Relaxed structures from a DFT study of the reaction AlCl3 → AlCl2* + Cl* (dissociative adsorption) on bare α-Al2O3(0001)

They can include metastable forms and reference structures, such as a clean host or a free molecule. Learned potentials proposed many of the starting structures, and made any amorphous part.

A slab (Al57Cl3O84), relaxed in r2SCAN+rVV10 with the first 35 atoms held:
144
Lattice="12.5758 0 0 -6.2879 10.891 0 0 0 22.5" pbc="T T F"
Al 0.001 0 6
Al 8.085 1.556 6
Al 3.594 3.112 6
Al -0.897 4.668 6
Al 7.187 6.224 6
Al 2.696 7.78 6
Al -1.796 9.335 6
O 11.002 0.59 6.137
O 1.299 1.069 6.137
O 3.871 1.453 6.137
O 6.511 2.146 6.137
O 9.383 2.625 6.137
O -0.621 3.009 6.137
O 2.019 3.702 6.137
O 4.892 4.181 6.137
O 7.464 4.565 6.137
O -2.472 5.258 6.137
O 0.401 5.737 6.137
O 2.972 6.121 6.137
O 5.612 6.814 6.137
O -4.091 7.293 6.137
O -1.519 7.677 6.137
O 1.121 8.369 6.137
O 3.994 8.848 6.137
O 6.565 9.233 6.137
O -3.37 9.925 6.137
O -0.498 10.404 6.137
O 2.074 10.789 6.137
Al 5.391 1.038 7.002
Al 0.899 2.594 7.002
Al 8.984 4.149 7.002
Al 4.492 5.705 7.002
Al 0.001 7.261 7.002
Al -4.491 8.817 7.002
Al 3.594 10.373 7.002
Al 2.698 0.519 7.284
Al 10.78 2.075 7.277
Al 6.288 3.633 7.283
Al 1.8 5.187 7.283
Al -2.696 6.744 7.284
Al 5.389 8.296 7.283
Al 0.899 9.852 7.283
O 4.277 0.06 8.287
O 6.789 0.554 8.279
O 9.592 0.93 8.277
O -0.21 1.618 8.277
O 2.303 2.113 8.285
O 5.102 2.487 8.283
O 7.867 3.176 8.276
O 10.383 3.676 8.277
O 0.615 4.047 8.277
O 3.382 4.731 8.275
O 5.891 5.231 8.275
O 8.698 5.605 8.285
O -1.117 6.292 8.279
O 1.4 6.786 8.283
O 4.203 7.154 8.275
O 6.974 7.843 8.283
O -3.088 8.342 8.288
O -0.289 8.714 8.287
O 2.476 9.397 8.284
O 4.995 9.892 8.276
O -4.771 10.27 8.279
Al 8.074 1.551 9.154
Al 3.599 3.119 9.178
Al -0.896 4.68 9.154
Al 7.178 6.225 9.179
Al 2.699 7.772 9.179
Al -1.795 9.335 9.186
Al -6.277 10.884 9.154
Al 5.383 1.036 9.59
Al 0.928 2.596 9.595
Al 8.967 4.172 9.595
Al 4.493 5.705 9.585
Al 0.003 7.268 9.59
Al -4.485 8.811 9.59
Al 3.582 10.347 9.595
O 11.188 0.484 10.432
O 9.199 2.517 10.432
O -0.622 3.223 10.432
O 8.39 0.124 10.497
O 1.089 0.98 10.498
O 3.874 1.657 10.488
O 6.688 2.029 10.467
O 2.215 3.597 10.454
O 4.713 4.089 10.48
O 7.456 4.788 10.454
O -2.29 5.12 10.497
O 0.211 5.641 10.467
O 2.983 6.322 10.48
O 5.781 6.704 10.48
O 8.307 7.194 10.488
O -1.507 7.877 10.495
O 1.296 8.264 10.488
O 3.805 8.731 10.454
O 6.578 9.445 10.467
O -3.203 9.815 10.495
O -0.677 10.314 10.495
Al 10.78 2.075 11.189
Al 2.68 0.535 11.498
Al 6.302 3.637 11.466
Al 1.796 5.172 11.466
Al -2.7 6.721 11.498
Al 5.379 8.307 11.466
Al 0.921 9.86 11.498
Al 12.563 0.001 11.737
Al 8.093 1.568 11.737
Al -0.892 4.656 11.737
Al 3.582 3.108 11.762
Al 7.197 6.216 11.762
Al 2.698 7.792 11.762
Al -1.796 9.336 11.77
O 6.993 0.467 12.64
O 2.444 2.015 12.632
O 5.12 2.694 12.614
O 7.726 3.102 12.554
O 0.621 4.207 12.553
O 3.191 4.633 12.63
O 6.071 5.114 12.63
O 8.712 5.776 12.632
O -1.295 6.159 12.639
O 1.571 6.667 12.614
O 4.215 7.368 12.629
O 6.786 7.754 12.614
O -2.92 8.224 12.636
O -0.271 8.918 12.635
O 2.321 9.324 12.632
O 5.13 9.807 12.553
O -4.797 10.49 12.64
O -2.196 10.866 12.636
O 9.678 1.158 12.659
O -0.45 1.578 12.659
O 10.538 3.488 12.659
Al 5.402 1.037 12.77
Al 4.492 5.705 12.754
Al -0.005 7.252 12.767
Al -4.496 8.827 12.769
Al 0.939 2.631 13.134
Al 8.932 4.165 13.134
Al 3.606 10.32 13.134
Al 10.78 2.075 13.867
Cl 10.384 0.143 15.213
Cl 0.075 2.698 15.213
Cl 9.305 3.384 15.213

A slab (Al57Cl3O84), relaxed in r2SCAN+rVV10 with the first 35 atoms held:
144
Lattice="12.5758 0 0 -6.2879 10.891 0 0 0 22.5" pbc="T T F"
Al 0.001 0 6
Al 8.085 1.556 6
Al 3.594 3.112 6
Al -0.897 4.668 6
Al 7.187 6.224 6
Al 2.696 7.78 6
Al -1.796 9.335 6
O 11.002 0.59 6.137
O 1.299 1.069 6.137
O 3.871 1.453 6.137
O 6.511 2.146 6.137
O 9.383 2.625 6.137
O -0.621 3.009 6.137
O 2.019 3.702 6.137
O 4.892 4.181 6.137
O 7.464 4.565 6.137
O -2.472 5.258 6.137
O 0.401 5.737 6.137
O 2.972 6.121 6.137
O 5.612 6.814 6.137
O -4.091 7.293 6.137
O -1.519 7.677 6.137
O 1.121 8.369 6.137
O 3.994 8.848 6.137
O 6.565 9.233 6.137
O -3.37 9.925 6.137
O -0.498 10.404 6.137
O 2.074 10.788 6.137
Al 5.39 1.038 7.002
Al 0.899 2.594 7.002
Al 8.984 4.149 7.002
Al 4.492 5.705 7.002
Al 0.001 7.261 7.002
Al -4.49 8.817 7.002
Al 3.594 10.373 7.002
Al 2.698 0.52 7.284
Al 10.78 2.075 7.277
Al 6.288 3.633 7.284
Al 1.8 5.187 7.284
Al -2.696 6.744 7.284
Al 5.389 8.296 7.284
Al 0.898 9.852 7.284
O 4.277 0.061 8.288
O 6.789 0.554 8.279
O 9.592 0.93 8.277
O -0.21 1.618 8.277
O 2.303 2.113 8.285
O 5.102 2.487 8.283
O 7.867 3.176 8.277
O 10.383 3.676 8.277
O 0.614 4.048 8.277
O 3.382 4.731 8.275
O 5.891 5.231 8.275
O 8.698 5.605 8.285
O -1.117 6.292 8.279
O 1.4 6.786 8.284
O 4.204 7.154 8.276
O 6.974 7.843 8.284
O -3.088 8.342 8.288
O -0.289 8.714 8.288
O 2.476 9.397 8.285
O 4.995 9.892 8.277
O -4.771 10.27 8.279
Al 8.074 1.551 9.154
Al 3.598 3.119 9.179
Al -0.896 4.68 9.154
Al 7.179 6.224 9.179
Al 2.7 7.772 9.179
Al -1.795 9.335 9.187
Al -6.277 10.884 9.154
Al 5.383 1.036 9.59
Al 0.927 2.596 9.596
Al 8.967 4.172 9.595
Al 4.493 5.705 9.584
Al 0.003 7.268 9.59
Al -4.485 8.811 9.59
Al 3.582 10.347 9.595
O 11.188 0.485 10.432
O 9.199 2.517 10.432
O -0.622 3.223 10.432
O 8.39 0.124 10.497
O 1.089 0.98 10.498
O 3.874 1.657 10.488
O 6.688 2.029 10.467
O 2.215 3.597 10.454
O 4.713 4.09 10.48
O 7.457 4.788 10.454
O -2.29 5.12 10.498
O 0.211 5.641 10.467
O 2.983 6.322 10.48
O 5.781 6.704 10.48
O 8.307 7.194 10.488
O -1.507 7.877 10.495
O 1.296 8.264 10.488
O 3.805 8.731 10.454
O 6.578 9.445 10.467
O -3.203 9.815 10.495
O -0.677 10.314 10.495
Al 10.78 2.075 11.19
Al 2.68 0.535 11.499
Al 6.302 3.637 11.466
Al 1.796 5.172 11.466
Al -2.7 6.721 11.499
Al 5.379 8.307 11.466
Al 0.921 9.86 11.499
Al 12.563 0.001 11.737
Al 8.093 1.568 11.737
Al -0.892 4.656 11.738
Al 3.582 3.108 11.762
Al 7.197 6.216 11.762
Al 2.698 7.792 11.762
Al -1.796 9.336 11.771
O 6.993 0.467 12.64
O 2.443 2.016 12.633
O 5.12 2.694 12.615
O 7.726 3.102 12.554
O 0.62 4.206 12.554
O 3.191 4.633 12.63
O 6.071 5.114 12.63
O 8.712 5.776 12.633
O -1.295 6.159 12.64
O 1.571 6.667 12.615
O 4.215 7.369 12.629
O 6.786 7.754 12.615
O -2.92 8.224 12.636
O -0.271 8.918 12.635
O 2.321 9.324 12.632
O 5.13 9.807 12.553
O -4.797 10.49 12.64
O -2.196 10.866 12.636
O 9.678 1.158 12.659
O -0.451 1.578 12.659
O 10.537 3.488 12.66
Al 5.402 1.037 12.767
Al 4.492 5.705 12.752
Al -0.005 7.252 12.767
Al -4.496 8.827 12.767
Al 0.938 2.631 13.135
Al 8.932 4.165 13.135
Al 3.607 10.32 13.135
Al 10.78 2.075 13.868
Cl 10.384 0.143 15.213
Cl 0.075 2.698 15.213
Cl 9.305 3.383 15.213
